Relaxed point defects in Cu2CdSnSeS3 (Cm)

Each is one defect in a periodic cell, named by the atoms that it adds and removes. Nearby atoms may have rearranged, and its site needn't be the most stable one. Unless it was free, the lattice is the bulk crystal's, which may come from another functional.

One S vacancy (Cd8Cu16S23Se8Sn8), relaxed in r2SCAN:
63
Lattice="-7.9836 -7.9866 0.0011 -7.9836 7.9866 0.0011 23.8825 0 -11.0375" pbc="T T T"
Cu 15.935 -6.102 -11.032
Cu 11.931 -2.115 -11.021
Cu 19.907 -2.13 -11.023
Cu 15.932 -1.847 -10.986
Cu 15.932 1.847 -10.986
Cu 11.931 2.115 -11.021
Cu 19.907 2.13 -11.023
Cu 15.935 6.102 -11.032
S 13.926 -6.064 -9.898
S 9.933 -2.052 -9.87
S 17.917 -2.063 -9.856
S 13.913 -1.867 -9.901
S 13.913 1.867 -9.901
S 9.933 2.052 -9.87
S 17.917 2.063 -9.856
S 13.926 6.064 -9.898
Cd 14.002 -3.932 -8.48
Cd 14.002 3.932 -8.48
Sn 9.89 -3.981 -8.365
Sn 5.953 0 -8.374
Sn 9.89 3.981 -8.365
Cd 10.334 0 -8.333
Sn 13.356 0 -8.311
Cd 17.798 0 -8.319
Se -0.373 0 -6.861
S 4.001 0 -6.869
Se 8.037 0 -6.858
Se 3.942 -3.968 -6.819
S 7.983 -3.995 -6.841
Se 3.942 3.968 -6.819
S 7.983 3.995 -6.841
Cu -0.051 -2.058 -5.606
Cu 7.902 -2.082 -5.586
Cu -0.051 2.058 -5.606
Cu 7.902 2.082 -5.586
Cu 3.964 -1.858 -5.534
Cu 3.964 1.858 -5.534
Cu 3.92 -5.619 -5.111
Cu 3.92 5.619 -5.111
S 1.899 -6.073 -4.375
S 5.95 -2.056 -4.377
S 1.932 -1.909 -4.424
S 1.932 1.909 -4.424
S 5.95 2.056 -4.377
S 1.899 6.073 -4.375
S -1.998 -2.085 -4.333
S -1.998 2.085 -4.333
Cd 2.014 -3.958 -2.899
Sn 1.951 0 -2.882
Cd 6.013 0 -2.861
Cd 2.014 3.958 -2.899
Sn -2.032 -4.028 -2.815
Sn -6.029 0 -2.818
Cd -1.967 0 -2.842
Sn -2.032 4.028 -2.815
S -3.965 -3.997 -1.318
Se -12.048 0 -1.264
S -7.938 0 -1.301
S 0.066 0 -1.318
S -3.965 3.997 -1.318
Se -8.018 -3.975 -1.233
Se -4.044 0 -1.229
Se -8.018 3.975 -1.233

One interstitial H atom (Cd6Cu12HS18Se6Sn6, charge +1), relaxed in r2SCAN:
49
Lattice="3.9577 -7.9866 -5.5176 4.0259 -7.9866 5.5165 -7.9836 -7.9866 0.0011" pbc="T T T"
S -2.028 -13.866 -4.418
S 1.925 -9.895 -4.406
Cd -2.125 -15.985 -3.036
Cd 2.037 -11.959 -2.914
Sn 1.935 -7.985 -2.873
Sn -2.028 -12.009 -2.825
S 0.028 -15.695 -1.537
Se -0.033 -19.958 -1.314
Se 3.933 -15.957 -1.253
S -3.946 -12.006 -1.318
Se -0.027 -11.974 -1.263
S 4.028 -11.982 -1.333
Se -4.05 -7.984 -1.251
S 0.052 -7.98 -1.323
Se 3.927 -7.978 -1.276
Se -0.053 -3.966 -1.268
H 0.108 -16.963 -0.988
Cu 3.938 -10.102 -0.061
Cu 0.002 -22.056 -0.005
Cu 3.984 -18.088 -0.046
Cu -4.007 -13.878 0
Cu 4.009 -13.849 -0.011
Cu -4.01 -10.123 -0.045
Cu 0.006 -9.866 -0.017
Cu 0.029 -6.087 -0.043
Cu -3.978 -5.861 -0.039
Cu -0.024 -1.869 -0.019
Cu 0.006 -14.033 0.078
Cu -0.067 -18.365 0.46
S -2.019 -14.072 1.127
S 5.981 -14.052 1.121
S 2.007 -13.903 1.145
S -6.01 -10.095 1.095
S 1.973 -10.053 1.132
S -2.025 -9.925 1.08
S -1.987 -6.03 1.075
S 1.98 -5.925 1.138
S 2.013 -18.057 1.175
S -2.101 -17.896 1.154
Sn -1.858 -7.971 2.513
Cd -1.935 -19.995 2.645
Cd -1.89 -11.988 2.59
Cd 2.08 -7.994 2.64
Sn 1.964 -4.002 2.648
Sn -2.012 -15.968 2.683
Cd 2.058 -15.96 2.658
Sn 1.997 -11.972 2.651
S -3.915 -15.95 4.212
S 0.083 -11.973 4.172

One interstitial H atom (Cd6Cu12HS18Se6Sn6, charge -1), loosely relaxed in r2SCAN:
49
Lattice="3.9577 -7.9866 -5.5176 4.0259 -7.9866 5.5165 -7.9836 -7.9866 0.0011" pbc="T T T"
S -2.034 -13.887 -4.368
S 1.956 -9.941 -4.364
Cd -1.845 -15.976 -2.962
Cd 2.02 -12.005 -2.851
Sn 1.946 -7.985 -2.886
Sn -2.044 -12 -2.816
Se -3.94 -15.842 -1.403
S -0.022 -7.946 -1.414
S 0.052 -15.996 -1.287
S -3.969 -11.987 -1.315
S 4.025 -11.958 -1.267
Se -0.056 -19.959 -1.246
Se 3.936 -16.023 -1.168
Se -0.055 -11.984 -1.211
Se -4.053 -8.031 -1.22
Se -0.122 -4.071 -1.241
Cu 4.094 -9.985 -0.133
Cu -0.099 -9.834 -0.052
Cu 0.004 -22.066 0.024
Cu 4.003 -18.191 0.029
Cu -0.009 -17.875 0.04
Cu 3.968 -13.857 0.037
Cu -4.01 -13.84 0.041
Cu -3.99 -10.147 0.029
Cu -0.013 -6.137 -0.004
Cu -0.02 -1.984 -0.034
Cu 0 -14.113 0.06
H 2.054 -8.193 0.073
Cu -3.941 -5.966 0.071
S 2.01 -9.38 0.77
S 5.977 -14.042 1.127
S -6.009 -10.071 1.14
S 1.978 -18.096 1.164
S -2.017 -17.91 1.168
S -2.021 -14.065 1.171
S 1.979 -13.955 1.167
S -2.016 -9.956 1.184
S -1.979 -6.122 1.208
S 1.967 -5.863 1.196
Sn 1.9 -11.783 2.532
Cd 1.985 -15.982 2.584
Sn -2.01 -15.99 2.69
Cd -1.849 -12.021 2.734
Cd 5.958 -12.001 2.702
Sn -1.981 -8.042 2.722
Sn 1.972 -3.954 2.699
Cd 2.072 -7.874 2.808
S -3.875 -15.997 4.278
S 0.089 -12.101 4.305

One interstitial H atom (Cd6Cu12HS18Se6Sn6, charge -3), loosely relaxed in r2SCAN:
49
Lattice="3.9577 -7.9866 -5.5176 4.0259 -7.9866 5.5165 -7.9836 -7.9866 0.0011" pbc="T T T"
S -2.018 -13.855 -4.337
S 1.902 -9.992 -4.299
Cd -1.86 -15.98 -2.983
Cd 2.045 -12.062 -2.872
Sn 1.927 -7.979 -2.9
Sn -2.057 -11.954 -2.801
Se -3.945 -15.834 -1.407
S -0.067 -7.941 -1.437
Se 0.052 -20.037 -1.273
S 0.076 -15.994 -1.326
S 4.04 -11.991 -1.301
S -4.005 -11.94 -1.341
Se -0.011 -11.899 -1.271
Se -4.238 -8.039 -1.299
Se 3.938 -16.029 -1.186
Se -0.117 -4.116 -1.181
Cu 0.126 -14.086 -0.054
Cu 4.105 -9.986 -0.134
Cu -0.1 -9.798 -0.058
Cu 3.992 -18.189 0.048
Cu 0.045 -17.892 -0.036
Cu -3.96 -13.818 0.041
Cu -3.99 -10.086 -0.004
Cu 0.032 -6.204 0.029
Cu -3.951 -6.051 0.028
Cu -0.009 -22.029 0.125
Cu 3.982 -13.866 0.056
H 2.045 -8.206 0.091
Cu -0.03 -2.099 0.08
S 2.023 -9.372 0.783
S -1.879 -13.81 0.916
S -1.942 -18.043 1.026
S 1.977 -18.05 1.171
S 5.929 -13.967 1.216
S 2.007 -13.917 1.186
S -5.977 -10.124 1.184
S -2.009 -9.952 1.181
S -1.98 -6.157 1.198
S 2.021 -5.912 1.22
Sn -2.386 -15.896 2.51
Cd 1.83 -15.938 2.644
Sn 1.928 -11.759 2.588
Cd -1.758 -12.083 2.67
Sn -5.945 -11.998 2.736
Cd 5.914 -11.879 2.701
Sn -1.961 -8.063 2.701
Cd 2.201 -7.931 2.892
S 0.11 -12.113 4.333
S 3.914 -8.068 4.657

One interstitial H atom (Cd6Cu12HS18Se6Sn6, charge -2, atomic moments summing to 0.7 μB), loosely relaxed in r2SCAN:
49
Lattice="3.9577 -7.9866 -5.5176 4.0259 -7.9866 5.5165 -7.9836 -7.9866 0.0011" pbc="T T T"
S -2.03 -13.884 -4.37
S 1.977 -9.995 -4.398
Cd -1.853 -15.976 -2.956
Cd 2.012 -11.994 -2.866
Sn 1.906 -7.982 -2.893
Sn -2.046 -11.995 -2.812
Se -3.91 -15.838 -1.387
Se -0.041 -19.944 -1.262
S 0.043 -15.994 -1.276
S -3.979 -11.984 -1.321
S 4.013 -11.958 -1.283
S -0.113 -7.952 -1.35
Se 3.939 -16.028 -1.158
Se -0.048 -11.977 -1.213
Se -4.062 -8.041 -1.215
Se -0.122 -4.096 -1.242
Cu 4.102 -9.983 -0.139
Cu -0.01 -2.006 -0.061
Cu 0.022 -22.046 -0.002
Cu 4.01 -18.199 0.031
Cu -0.009 -17.869 0.038
Cu 0.024 -14.11 0.047
Cu 3.978 -13.855 0.048
Cu -3.991 -13.845 0.046
Cu -3.983 -10.147 0.034
Cu -0.105 -9.846 -0.045
Cu -0.016 -6.144 0.021
H 2.038 -8.217 0.055
Cu -3.932 -5.991 0.085
S 2.017 -9.361 0.744
S -1.99 -14 1.149
S 5.999 -13.983 1.095
S -6.005 -10.076 1.139
S 1.978 -18.086 1.163
S -2.011 -17.945 1.152
S 1.987 -13.923 1.174
S -2.011 -9.975 1.194
S -1.977 -6.118 1.232
S 1.981 -5.877 1.208
Sn 1.9 -11.741 2.544
Cd 1.964 -15.959 2.593
Sn -2.048 -15.975 2.669
Cd -1.825 -12.021 2.735
Cd 5.946 -12 2.681
Sn -1.983 -8.054 2.729
Sn 1.967 -3.96 2.701
Cd 2.076 -7.908 2.817
S -3.91 -16.001 4.322
S 0.101 -12.125 4.313

One interstitial H atom (Cd6Cu12HS18Se6Sn6, atomic moments summing to 0.7 μB), loosely relaxed in r2SCAN:
49
Lattice="3.9577 -7.9866 -5.5176 4.0259 -7.9866 5.5165 -7.9836 -7.9866 0.0011" pbc="T T T"
S -2.023 -13.883 -4.427
S 1.95 -9.908 -4.391
Cd -2.098 -15.993 -3.007
Cd 2.073 -12.008 -2.948
Sn 1.935 -7.984 -2.894
Sn -2.015 -12.031 -2.828
S -0.135 -15.631 -1.386
Se -0.03 -19.958 -1.305
S -3.952 -12.033 -1.347
Se 0.012 -12.007 -1.3
S 4.04 -11.978 -1.325
S 0.059 -7.971 -1.341
Se 3.908 -7.983 -1.286
Se -0.044 -3.941 -1.286
Se 3.985 -15.941 -1.218
Se -4.042 -7.985 -1.245
H 0.001 -16.922 -0.905
Cu 4 -18.064 -0.057
Cu -4.001 -10.141 -0.062
Cu 3.944 -10.097 -0.057
Cu 0.052 -9.884 -0.086
Cu 0.038 -6.074 -0.073
Cu 0.01 -22.067 -0.022
Cu -4.022 -13.889 -0.003
Cu 4.005 -13.85 -0.01
Cu -3.965 -5.854 -0.027
Cu -0.006 -1.859 -0.007
Cu -0.024 -13.972 0.162
Cu -0.056 -18.364 0.466
S -1.971 -10.067 0.934
S -1.961 -5.994 1.025
S 5.999 -14.037 1.124
S -5.99 -10.096 1.094
S 1.982 -10.046 1.125
S 1.974 -5.923 1.134
S 2.029 -18.069 1.179
S -2.094 -17.889 1.156
S -2.066 -14.054 1.177
S 2.011 -13.887 1.162
Sn -1.94 -8.041 2.51
Cd -1.936 -19.988 2.629
Cd -1.893 -11.941 2.582
Sn -2.004 -15.964 2.69
Cd 2.056 -15.964 2.654
Sn 1.981 -11.953 2.661
Cd 2.045 -7.992 2.658
Sn 1.97 -4.005 2.651
S -3.91 -15.958 4.202
S 0.07 -11.96 4.177

One interstitial O atom (Cd6Cu12OS18Se6Sn6, charge -2), loosely relaxed in r2SCAN:
49
Lattice="3.9577 -7.9866 -5.5176 4.0259 -7.9866 5.5165 -7.9836 -7.9866 0.0011" pbc="T T T"
S -2.095 -13.885 -4.371
S 1.978 -9.904 -4.4
Cd -1.956 -16.026 -2.986
Cd 1.956 -11.969 -2.884
Sn 1.912 -7.982 -2.887
Sn -2.008 -12.003 -2.825
S 0.042 -15.962 -1.466
S -3.981 -11.985 -1.359
S 3.991 -11.984 -1.377
S -0.037 -8.048 -1.411
Se 3.925 -15.959 -1.31
Se 3.926 -7.984 -1.32
Se -0.047 -12.147 -1.193
Se -0.074 -3.965 -1.242
Se -0.137 -19.744 -1.129
Se -4.13 -7.992 -0.951
Cu 0.016 -21.993 -0.143
Cu 3.853 -10.121 -0.055
Cu -0.025 -9.948 -0.112
Cu -0.058 -6.176 -0.11
Cu 0.001 -1.785 -0.078
Cu 4.037 -18.08 -0.034
Cu -4.112 -13.864 -0.036
Cu 4.032 -13.837 -0.047
Cu -3.991 -10.207 0.07
Cu -4.017 -5.79 0.058
Cu -0.004 -17.696 0.303
Cu -0.02 -14.226 0.278
S 6.001 -14.071 1.088
S 2.085 -13.809 1.15
S -6.049 -10.152 1.122
S -1.978 -9.962 1.134
S 1.904 -10 1.129
S -1.991 -6.029 1.111
S 1.877 -5.973 1.078
S 2.09 -18.124 1.152
S -2.233 -17.98 1.165
S -2.215 -13.904 1.201
O -0.037 -15.967 1.404
Sn -1.725 -15.956 2.533
Cd 6.008 -12.015 2.613
Sn 2.003 -11.927 2.634
Sn -2.025 -7.989 2.582
Cd 1.802 -15.967 2.673
Cd 2.14 -7.963 2.67
Sn 1.994 -4.067 2.661
Cd -2.036 -11.95 2.762
S -3.802 -15.912 4.118
S 0.091 -11.97 4.173

One interstitial O atom (Cd6Cu12OS18Se6Sn6), loosely relaxed in r2SCAN:
49
Lattice="3.9577 -7.9866 -5.5176 4.0259 -7.9866 5.5165 -7.9836 -7.9866 0.0011" pbc="T T T"
S -1.993 -13.826 -4.385
S 1.729 -10.013 -4.364
O 3.82 -7.965 -4.33
Sn 2.173 -7.984 -3.002
Cd -2.213 -15.974 -2.921
Cd 1.96 -12.064 -2.905
Sn -2.068 -11.925 -2.88
S -0.054 -16.016 -1.406
S 3.968 -11.982 -1.351
S 0.132 -7.941 -1.424
Se 3.901 -15.945 -1.316
S -3.962 -11.972 -1.337
Se -0.098 -11.943 -1.268
Se -4.091 -7.983 -1.294
Se -0.062 -20.13 -1.195
Se 3.874 -7.989 -1.081
Se -0.141 -3.842 -1.12
Cu 3.848 -18.073 -0.065
Cu -0.03 -17.92 -0.108
Cu -0.013 -14.116 -0.121
Cu -0.02 -9.776 -0.081
Cu -0.008 -6.119 -0.074
Cu -3.993 -13.813 0.012
Cu 3.825 -13.846 -0.015
Cu 3.976 -10.159 0.023
Cu -3.976 -10.086 -0.032
Cu -3.989 -5.875 -0.049
Cu -0.129 -22.218 0.23
Cu -0.093 -1.696 0.217
S 1.902 -17.988 1.126
S -2.002 -17.943 1.098
S -1.984 -14.026 1.08
S 1.936 -10.121 1.094
S -2.008 -9.923 1.119
S -2.021 -6.117 1.088
S 1.952 -5.901 1.102
S 1.884 -13.9 1.173
S 5.74 -13.907 1.194
S -5.923 -10.154 1.179
Sn -1.994 -15.978 2.537
Cd 1.999 -8.017 2.508
Cd -1.985 -12.002 2.614
Sn -2.075 -8.008 2.639
Cd 2.092 -15.963 2.683
Sn 1.944 -11.961 2.682
Cd 5.959 -11.904 2.749
Sn 1.962 -4.066 2.701
S -3.928 -15.986 3.968
S 0.018 -11.975 4.174

One interstitial O atom (Cd6Cu12OS18Se6Sn6, charge -1, atomic moments summing to 0.9 μB), relaxed in r2SCAN:
49
Lattice="3.9577 -7.9866 -5.5176 4.0259 -7.9866 5.5165 -7.9836 -7.9866 0.0011" pbc="T T T"
S -1.974 -13.81 -4.384
S 1.723 -10.012 -4.356
O 3.861 -7.965 -4.248
Sn 2.19 -7.979 -3.004
Cd -2.227 -15.972 -2.908
Cd 1.959 -12.048 -2.904
Sn -2.062 -11.919 -2.887
S -0.062 -16.011 -1.415
S 3.976 -11.983 -1.359
S 0.138 -7.941 -1.421
Se 3.898 -15.958 -1.32
S -3.964 -11.975 -1.347
Se -0.101 -11.95 -1.265
Se -4.089 -7.983 -1.3
Se -0.071 -20.112 -1.212
Se -0.151 -3.843 -1.159
Se 3.865 -7.997 -1.036
Cu 3.846 -18.084 -0.062
Cu -0.037 -17.908 -0.114
Cu -0.028 -14.133 -0.112
Cu -0.014 -9.78 -0.091
Cu -0.013 -6.085 -0.108
Cu -3.974 -5.866 -0.052
Cu 3.837 -13.853 -0.035
Cu -4.019 -13.803 0.024
Cu 3.98 -10.182 0.043
Cu -3.977 -10.101 -0.03
Cu -0.098 -22.219 0.246
Cu -0.076 -1.709 0.239
S 1.893 -17.982 1.119
S -1.997 -17.94 1.112
S -1.996 -14.024 1.083
S 1.882 -13.915 1.139
S 1.929 -10.132 1.096
S -2.002 -9.919 1.108
S -2.01 -6.106 1.088
S 1.929 -5.903 1.112
S 5.744 -13.907 1.189
S -5.928 -10.156 1.164
Cd 2.008 -8.026 2.511
Sn -2.017 -15.972 2.554
Cd -1.999 -11.991 2.614
Sn -2.076 -8.003 2.627
Cd 2.105 -15.957 2.678
Sn 1.948 -11.989 2.667
Cd 5.949 -11.927 2.739
Sn 1.971 -4.052 2.689
S -3.942 -15.972 3.993
S 0.014 -11.977 4.156

One interstitial F atom (Cd12Cu24FS36Se12Sn12, charge -1), loosely relaxed in r2SCAN:
97
Lattice="-12.0095 0 -5.5154 0.0683 -7.9866 11.0342 0.0683 7.9866 11.0342" pbc="T T T"
Cd -9.973 -0.002 -2.883
S -7.96 -0.002 -1.302
Se -4.084 -0.007 -1.226
Cu -11.947 -2.121 0.016
Cu -7.958 -1.877 0.014
Cu -7.964 1.87 0.018
Cu -11.938 2.109 0.014
S -5.988 -2.078 1.175
S -9.964 -1.917 1.167
S -9.962 1.906 1.175
S -5.982 2.067 1.163
Cd -9.934 -3.992 2.669
Sn -9.991 -0.008 2.695
Cd -5.937 -0.001 2.661
Sn -2.024 -0.008 2.7
Cd -9.932 3.984 2.674
S -7.909 -3.989 4.228
S -11.892 -0.003 4.231
S -3.924 -0.002 4.231
S -7.906 3.986 4.228
Se -4.032 -3.99 4.284
Se -8.004 -0.001 4.296
Se -0.027 -0.005 4.282
Se -4.035 3.986 4.284
Cu -7.978 -5.9 5.484
Cu -7.911 -2.117 5.535
Cu -11.901 -1.888 5.531
Cu -3.921 -1.883 5.534
Cu -11.904 1.882 5.53
Cu -3.925 1.879 5.534
Cu -7.91 2.115 5.534
Cu -7.98 5.897 5.482
S -5.989 -6.084 6.659
S -9.94 -5.891 6.701
S -9.915 -2.089 6.679
S -1.94 -2.066 6.688
S -5.93 -1.919 6.684
S -5.93 1.912 6.686
S -9.917 2.081 6.676
S -1.939 2.053 6.682
S -9.937 5.882 6.706
S -5.988 6.078 6.653
Cd -5.898 -4.015 8.149
Cd -5.898 4.013 8.146
Sn -9.957 -3.987 8.233
Sn -1.99 -3.998 8.197
Cd -9.901 -0.002 8.151
Sn -5.968 -0.005 8.215
Cd -1.907 -0.003 8.186
Sn -9.96 3.976 8.235
Sn -1.992 3.981 8.197
S -3.894 -3.989 9.733
S -7.876 -0.002 9.732
S -3.896 3.982 9.733
S -11.868 -3.991 9.753
Se -7.95 -4.001 9.802
Se -0.004 -4.007 9.809
Se -3.98 -0.001 9.816
S -11.87 3.977 9.756
Se -7.95 3.996 9.802
Se -0.004 3.999 9.807
Cu -3.913 -5.87 11.041
Cu -3.89 -2.119 11.049
Cu -7.858 -1.881 11.043
Cu -7.861 1.877 11.042
Cu -3.928 5.855 11.048
Cu 0.058 -6.08 11.139
Cu -11.884 -2.133 11.089
Cu -11.885 2.101 11.074
Cu -3.887 2.115 11.053
Cu 0.067 6.069 11.136
S -1.961 -6.056 12.239
S -5.883 -2.072 12.208
S -9.822 -1.989 12.196
S -1.907 -1.927 12.182
S -1.904 1.918 12.185
S -9.828 1.973 12.195
S -5.885 2.062 12.205
S -1.962 6.046 12.228
Sn -5.945 -3.996 13.717
Cd -1.876 -3.972 13.714
Sn -10.148 -0.008 13.652
Cd -5.954 -0.002 13.728
Sn -1.957 -0.006 13.701
Sn -5.945 3.981 13.721
Cd -1.876 3.97 13.712
S -3.874 -0.003 15.229
Se 0.025 -0.013 15.244
Se -8.065 -0.001 15.26
S -11.847 -0.004 15.451
Cu -3.921 -1.879 16.538
Cu -3.925 1.874 16.54
S -1.955 -2.125 17.709
S -1.954 2.11 17.704
F 0.09 -0.015 18.069
Sn -5.921 -0.005 19.23
Cd -1.824 -0.004 19.274

One interstitial P atom (Cd6Cu12PS18Se6Sn6, charge -3), loosely relaxed in r2SCAN:
49
Lattice="3.9577 -7.9866 -5.5176 4.0259 -7.9866 5.5165 -7.9836 -7.9866 0.0011" pbc="T T T"
S 1.917 -9.96 -4.467
S -1.904 -14.111 -4.449
Sn -2.471 -11.907 -3.091
Cd 1.92 -12.061 -2.999
Sn 1.803 -8.101 -2.949
Cd -2.065 -15.931 -2.779
Sn 1.555 -15.822 -2.68
Cd -5.826 -12.316 -2.546
S 4.005 -12.071 -1.463
Se -0.193 -11.876 -1.535
Se 3.933 -15.871 -1.439
S -0.08 -8.023 -1.414
Se 3.707 -8.211 -1.3
Se -4.03 -8.114 -1.297
Se -0.132 -19.975 -1.215
Se -0.104 -4.032 -1.237
S -4.052 -12.084 -0.84
S -0.829 -15.687 -0.54
Cu 0.505 -13.786 -0.328
Cu 4.006 -17.937 -0.208
Cu 4.255 -13.897 -0.09
Cu -0.049 -9.913 -0.084
Cu -0.01 -6.21 -0.058
Cu -3.919 -5.929 -0.073
Cu 0.16 -22.18 -0.04
Cu -4.121 -14.134 0
Cu 3.961 -10.335 -0.005
Cu 0.021 -1.959 0.048
Cu -0.209 -17.846 0.153
Cu -3.94 -10.066 0.167
S 1.976 -17.777 0.765
P -2.237 -14.787 0.84
S 6.139 -14.128 1.149
S 2.296 -13.893 1.052
S 1.934 -10.162 1.081
S -1.963 -6.102 1.054
S -6.015 -10.021 1.239
S -1.937 -9.707 1.171
S 1.887 -6.051 1.155
S -2.145 -18.407 1.276
S -0.949 -13.466 1.682
Cd 1.945 -15.998 2.473
Sn 1.95 -12.051 2.647
Cd 2.042 -8.141 2.593
Sn 1.987 -4.067 2.587
Sn -2.046 -16.444 2.722
Cd -1.993 -11.513 2.854
S 4.032 -8.112 4.187
S 0.135 -11.939 4.296

One interstitial P atom (Cd6Cu12PS18Se6Sn6, charge -1), loosely relaxed in r2SCAN:
49
Lattice="3.9577 -7.9866 -5.5176 4.0259 -7.9866 5.5165 -7.9836 -7.9866 0.0011" pbc="T T T"
P 2.166 -9.142 -4.751
S -2.041 -13.841 -4.404
S 0.934 -10.533 -3.887
Cd -1.88 -15.907 -2.92
Sn -2.05 -11.938 -2.854
Sn 2.061 -7.593 -2.86
Cd 2.049 -12.412 -2.704
Se -0.067 -19.843 -1.369
S 0.093 -15.944 -1.401
Se -3.974 -7.99 -1.351
S 0.125 -7.902 -1.364
Se -3.97 -15.927 -1.268
S -3.942 -11.972 -1.299
S 4.073 -11.999 -1.294
Se -0.131 -12.004 -1.154
Se -0.148 -3.903 -1.189
Se 4.566 -16.194 -0.724
Cu 3.491 -18.396 -0.216
Cu -0.226 -17.75 -0.087
Cu -3.997 -10.059 -0.057
Cu 3.874 -10.079 -0.056
Cu -0.026 -9.816 -0.057
Cu 0.136 -1.713 -0.126
Cu 0.015 -21.883 -0.047
Cu 0.092 -14.149 -0.033
Cu -4.012 -13.85 0.01
Cu -0.03 -6.086 0.002
Cu -4.006 -5.95 -0.002
Cu 4.146 -13.862 0.091
S -1.962 -13.983 1.035
S 1.672 -18.037 1.095
S -2.152 -17.766 1.118
S 2.064 -13.886 1.088
S -5.97 -10.01 1.09
S 1.929 -10.012 1.125
S -2.033 -9.813 1.053
S -2.04 -6.193 1.089
S 1.957 -5.913 1.13
S 6.108 -13.591 1.227
Cd -2.003 -11.871 2.431
Cd 2.184 -16.002 2.56
Sn -1.906 -15.824 2.571
Sn 1.959 -11.962 2.624
Cd 2.137 -7.973 2.647
Sn 1.953 -3.956 2.603
Cd -1.973 -19.623 2.811
Sn -1.672 -8.028 2.799
S -0.033 -12.159 4.02
S -3.763 -15.766 4.123

One interstitial P atom (Cd6Cu12PS18Se6Sn6, charge -2, atomic moments summing to 0.7 μB), loosely relaxed in r2SCAN:
49
Lattice="3.9577 -7.9866 -5.5176 4.0259 -7.9866 5.5165 -7.9836 -7.9866 0.0011" pbc="T T T"
P 2.21 -9.172 -4.755
S -2.035 -13.818 -4.422
S 0.995 -10.596 -3.939
Cd -1.842 -15.912 -2.968
Sn -2.042 -11.934 -2.869
Sn 2.078 -7.617 -2.815
Cd 2.1 -12.432 -2.621
Se -0.2 -19.851 -1.459
S 0.103 -15.949 -1.403
Se -3.941 -7.925 -1.379
S 0.119 -7.915 -1.363
Se -3.917 -15.976 -1.287
S -3.934 -11.977 -1.316
Se -0.14 -12.006 -1.167
Se -0.159 -3.886 -1.163
S 3.956 -12.058 -1.042
Se 4.587 -16.207 -0.658
Cu 3.482 -18.403 -0.218
Cu -3.916 -10.029 -0.159
Cu 0.021 -21.83 -0.08
Cu -0.243 -17.804 -0.143
Cu -0.018 -9.823 -0.054
Cu 0.186 -1.652 -0.142
Cu 0.092 -14.153 -0.039
Cu -3.982 -13.87 -0.035
Cu 3.857 -10.067 0.012
Cu -0.001 -6.095 0.038
Cu -3.98 -5.892 0.002
Cu 4.149 -13.938 0.21
S -5.858 -9.855 0.945
S -1.956 -13.979 1.026
S 1.661 -18.042 1.08
S -2.139 -17.77 1.13
S 2.024 -13.915 1.137
S -2.019 -9.811 1.051
S -2.028 -6.184 1.109
S 2.021 -5.995 1.076
S 1.897 -9.997 1.179
S 6.147 -13.627 1.279
Cd -2.11 -11.873 2.444
Sn 1.696 -3.89 2.511
Cd 2.204 -16.035 2.553
Sn -1.903 -15.817 2.568
Sn 1.945 -11.967 2.639
Cd 2.1 -7.929 2.661
Cd -1.995 -19.627 2.831
Sn -1.649 -8.037 2.804
S -0.076 -12.145 3.988
S -3.77 -15.72 4.089

One interstitial Mg atom (Cd6Cu12MgS18Se6Sn6, charge +2), relaxed in r2SCAN:
49
Lattice="3.9577 -7.9866 -5.5176 4.0259 -7.9866 5.5165 -7.9836 -7.9866 0.0011" pbc="T T T"
S -2.06 -13.899 -4.364
S 1.961 -9.909 -4.416
Cd -1.988 -15.964 -2.878
Cd -5.781 -12.168 -2.906
Cd 2.042 -11.953 -2.887
Sn 1.971 -8.02 -2.854
Sn -2.003 -11.981 -2.845
Se -0.077 -4.011 -1.357
S 0.003 -15.992 -1.31
S 4.029 -11.977 -1.302
S -3.9 -11.925 -1.298
Se -0.015 -11.939 -1.253
S 0.075 -7.967 -1.317
Se -0.092 -19.976 -1.245
Se 3.874 -15.983 -1.21
Se -3.962 -7.946 -1.2
Se 3.935 -7.938 -1.23
Cu 0.001 -14.082 -0.071
Cu 3.994 -10.064 -0.099
Cu 0.002 -22.073 0.014
Cu 3.978 -18.106 0.036
Cu 0.032 -17.886 -0.037
Cu 3.976 -13.867 -0.015
Cu -3.975 -13.811 -0.019
Cu -3.975 -10.066 0.024
Cu -0.01 -9.836 -0.017
Cu -4.007 -5.867 0.048
Cu 0.012 -1.853 0.002
Cu -0.015 -6.195 0.095
S 1.968 -18.063 1.143
S 5.969 -14.127 1.084
S 1.962 -13.972 1.087
S -1.986 -13.935 1.082
S -5.996 -10.02 1.115
S -1.991 -9.859 1.139
S 1.984 -5.8 1.079
S -2.021 -17.856 1.23
S 1.989 -10.07 1.244
S -2.013 -6.043 1.161
Cd 2.114 -16.02 2.637
Sn -1.802 -15.76 2.637
Cd -1.995 -11.896 2.648
Cd 1.841 -7.747 2.624
Sn 1.795 -12.157 2.666
Mg 3.989 -9.957 2.664
Sn -2.046 -7.966 2.683
Sn 1.962 -3.925 2.665
S -3.888 -15.948 4.059
S -0.01 -11.987 4.254
